Relaxed structures from a DFT study of CoN (F-43m)

They can include metastable forms and reference structures, such as a clean host or a free molecule. Learned potentials proposed many of the starting structures, and made any amorphous part.

A crystal (CoN), relaxed in rev-vdW-DF2:
2
Lattice="0 2.116 2.116 2.116 0 2.116 2.116 2.116 0" pbc="T T T"
Co 0 0 0
N 3.174 3.174 3.174
